Relaxed surfaces of W4Te8Ge3I6 (P312)

Miller indices refer to the conventional cell with roughly a = 7.1 Å, c = 14.6 Å. A slab's termination, or an adsorbate's site, needn't be the most stable one. Unless it was free, the lattice is the bulk crystal's, which may come from another functional.

A (0001) slab (3 Ge, 6 I, 8 Te and 4 W atoms), relaxed in r2SCAN+rVV10 with the first 7 atoms held:
21
Lattice="7.131 0 0 -3.5655 6.1757 0 0 0 25.7323" pbc="T T F"
I 1.185 2.067 10.963
I -2.368 4.116 10.963
I 1.183 6.168 10.963
Te 1.787 1.024 14.778
Te 5.351 1.035 14.778
Te 0 4.117 14.765
Te 3.559 4.116 14.778
I 2.371 0.008 7.366
I 5.938 2.049 7.366
I 2.387 4.118 7.366
Ge 0 0 9.139
Ge 3.566 2.059 9.15
Ge 0 4.117 9.2
W 0 0 16.566
W -1.782 3.093 16.564
W 1.778 3.086 16.564
W 0.004 6.172 16.564
Te 1.785 1.027 18.352
Te 5.349 1.032 18.352
Te 0 4.117 18.354
Te 3.562 4.116 18.352

A (11-24) slab (15 Ge, 30 I, 40 Te and 20 W atoms), relaxed in r2SCAN+rVV10 with the first 57 atoms held:
105
Lattice="12.3513 0 0 0 20.549 0 0 0 30.0556" pbc="T T F"
I 2.067 17.339 12.067
I 6.168 17.338 12.066
I 10.292 17.348 12.076
Te 1.035 2.428 12.418
Te 7.2 2.43 12.419
W 0 4.949 12.461
W 6.169 4.949 12.461
Te 1.035 7.47 12.504
Te 7.2 7.469 12.503
Ge 0 15.224 12.461
Ge 4.117 15.224 12.461
Ge 8.234 15.224 12.461
I 10.292 13.099 12.846
I 2.067 13.108 12.855
I 6.168 13.109 12.856
Te 4.117 3.654 13.709
Te 10.292 3.66 13.695
W 3.091 6.183 13.74
W 9.267 6.19 13.748
Te 4.116 8.713 13.793
Te 10.293 8.719 13.779
I 4.116 19.823 14.643
I 8.242 19.814 14.634
I 12.344 19.813 14.633
Te 1.024 4.904 14.986
Te 7.211 4.903 14.985
W 6.176 7.424 15.028
W 12.345 7.424 15.028
Ge 2.059 17.698 15.028
Ge 6.176 17.698 15.028
Ge 10.293 17.698 15.028
Te 1.024 9.944 15.07
Te 7.211 9.945 15.071
I 4.116 15.574 15.413
I 8.242 15.583 15.422
I 12.344 15.584 15.423
Te 4.116 6.135 16.262
Te 10.293 6.129 16.276
W 3.091 8.665 16.315
W 9.267 8.658 16.307
Te 4.117 11.194 16.346
Te 10.292 11.188 16.36
I 2.067 1.74 17.201
I 6.168 1.739 17.2
I 10.292 1.749 17.21
Te 1.035 7.378 17.552
Te 7.2 7.379 17.553
W 0 9.899 17.595
W 6.169 9.899 17.595
Te 1.035 12.42 17.638
Te 7.2 12.418 17.636
Ge 0 20.173 17.595
Ge 4.117 20.173 17.595
Ge 8.234 20.173 17.595
I 10.292 18.049 17.979
I 2.067 18.058 17.989
I 6.168 18.058 17.99
Te 0.632 1.647 7.662
Te 4.109 3.069 7.941
Te 10.057 3.646 8.631
I 4.118 14.735 9.558
I 0.011 14.807 9.591
I 8.211 14.778 9.58
Te 0.731 20.437 9.728
W 2.417 2.116 9.758
Te 1.036 4.713 9.833
Te 7.069 4.849 9.872
W 11.886 2.348 10.077
Ge 2.051 12.536 10.092
Ge 10.288 12.512 10.09
Ge 6.18 12.551 10.092
I 4.1 10.536 10.212
I 8.268 10.538 10.355
I 12.322 10.535 10.372
W 5.128 2.908 10.451
Te 4.216 0.42 10.866
W 9.236 3.741 11.186
Te 10.293 6.245 11.211
Te 4.212 6.506 11.169
Te 10.09 1.05 11.42
W 3.281 4.083 11.366
Te 10.09 13.798 18.636
W 3.281 10.765 18.69
Te 10.293 8.603 18.845
Te 4.212 8.342 18.887
W 9.236 11.107 18.869
Te 4.216 14.428 19.189
W 5.128 11.94 19.604
I 8.268 4.31 19.7
I 12.322 4.313 19.683
I 4.1 4.312 19.844
Ge 2.051 2.312 19.964
Ge 6.18 2.297 19.963
Ge 10.288 2.336 19.965
W 11.886 12.5 19.979
Te 7.069 9.999 20.183
Te 1.036 10.135 20.222
W 2.417 12.732 20.297
Te 0.731 14.96 20.328
I 0.011 0.041 20.465
I 4.118 0.113 20.498
I 8.211 0.07 20.475
Te 10.057 11.202 21.425
Te 4.109 11.779 22.115
Te 0.632 13.201 22.394

A (10-13) slab (9 Ge, 18 I, 24 Te and 12 W atoms), relaxed in r2SCAN+rVV10 with the first 26 atoms held:
63
Lattice="7.131 0 0 3.5655 23.7087 0 0 0 28.4627" pbc="T T F"
I 2.382 12.72 11.872
Ge 3.566 15.455 11.987
Te 1.779 6.319 12.1
Te 5.346 6.328 12.094
I 4.763 18.184 12.107
I 5.933 11.116 13.153
Te 5.352 22.974 13.164
Te 8.916 22.983 13.157
W 1.777 1.994 13.269
W 5.354 1.994 13.269
Ge 7.131 13.846 13.271
I 8.316 16.583 13.386
Te 3.572 3.91 14.025
Te 7.131 3.919 14.035
I 2.381 9.515 14.431
Ge 3.566 12.238 14.556
I 4.749 14.962 14.68
Te 3.559 20.565 15.088
Te 7.131 20.557 15.077
W 3.566 23.288 15.198
W 7.131 23.283 15.202
I 5.948 7.894 15.726
Ge 7.131 10.629 15.84
Te 1.781 1.502 15.947
Te 5.344 1.494 15.954
I 8.329 13.358 15.96
Te 3.566 6.452 7.291
Te 7.134 6.902 7.515
I 5.988 17.905 8.061
I 2.518 16.27 9.208
Te 1.778 3.971 9.275
Te 5.353 3.963 9.275
W 5.179 6.634 9.445
W 1.948 6.644 9.457
Te 7.124 8.605 9.628
Ge 3.726 18.727 9.563
Te 3.558 8.728 10.087
I 5.95 14.369 10.604
Ge 7.225 17.362 10.642
I 8.276 19.894 10.909
Te 3.566 1.669 11.24
Te 7.131 1.664 11.24
W 3.565 4.402 11.308
W 7.128 4.399 11.315
W 5.64 21.236 17.045
I 2.375 6.101 17.149
Ge 3.498 9.039 17.105
W 8.619 21.112 17.146
I 4.717 11.663 17.279
Te 8.672 18.314 17.271
Te 5.013 17.542 17.539
Te 3.537 22.763 17.956
Te 7.126 23.192 18.009
W 3.679 19.851 18.2
I 5.95 4.537 18.268
Ge 7.031 7.049 18.501
I 8.295 10.085 18.499
W 6.48 19.485 18.533
Ge 3.413 5.746 19.692
I 4.598 8.23 19.898
Te 8.657 20.532 19.88
Te 4.991 20.166 20.592
I 1.093 6.597 21.098

A (10-12) slab (9 Ge, 18 I, 24 Te and 12 W atoms), relaxed in r2SCAN+rVV10 with the first 28 atoms held:
63
Lattice="7.131 0 0 0 19.272 0 0 0 30.4652" pbc="T T F"
I 5.948 0.336 12.111
I 4.75 4.424 12.821
Ge 3.566 1.72 13.256
W 0 11.356 13.256
W 3.566 11.352 13.261
Te 1.781 13.39 13.606
Te 5.344 13.383 13.614
Te 3.566 8.656 13.684
Te 7.125 8.666 13.693
I 2.368 18.293 13.686
I 1.183 3.094 14.413
Ge 0 0.401 14.836
I 5.946 16.98 15.259
W 1.788 9.379 15.624
W 5.343 9.379 15.624
I 4.763 1.779 15.989
Te 0.006 11.406 15.981
Te 3.566 11.418 15.989
Te 1.785 6.691 16.058
Te 5.352 6.684 16.066
Ge 3.566 18.353 16.417
I 2.382 15.65 16.851
I 1.185 0.466 17.562
W 0 7.394 18.002
W 3.566 7.398 17.997
Ge 0 17.034 17.997
Te 5.346 9.432 18.346
Te 1.779 9.425 18.355
I 2.43 4.502 7.303
Ge 0.125 5.641 8.498
I 6.057 3.176 8.812
Te 0.006 12.562 8.882
Te 3.571 13.057 9
I 4.699 7.137 9.599
Ge 3.638 4.631 9.942
I 2.379 1.666 10.548
Te 3.552 15.159 10.73
W 1.622 13.181 10.941
W 5.508 13.216 10.955
I 1.149 5.819 11.068
Te 7.126 15.363 11.162
Te 1.789 10.528 11.338
Te 5.351 10.563 11.333
Ge 0.041 2.968 11.715
Te 7.114 4.619 18.187
I 5.985 14.226 18.633
Te 3.522 4.675 18.652
I 4.743 18.321 19.099
Ge 3.503 15.43 19.759
W 5.671 5.69 20.128
I 2.399 12.914 20.083
W 1.418 5.59 20.264
Te 3.529 7.367 20.795
Te 7.108 7.814 20.754
I 1.081 16.915 20.867
Te 1.494 2.878 20.983
Ge 7.035 14.43 21.194
Te 4.97 2.182 21.385
W 3.646 4.571 21.575
W 6.447 4.279 21.96
I 4.692 15.568 22.372
Te 1.497 5.562 23.073
Te 4.974 5.403 23.828
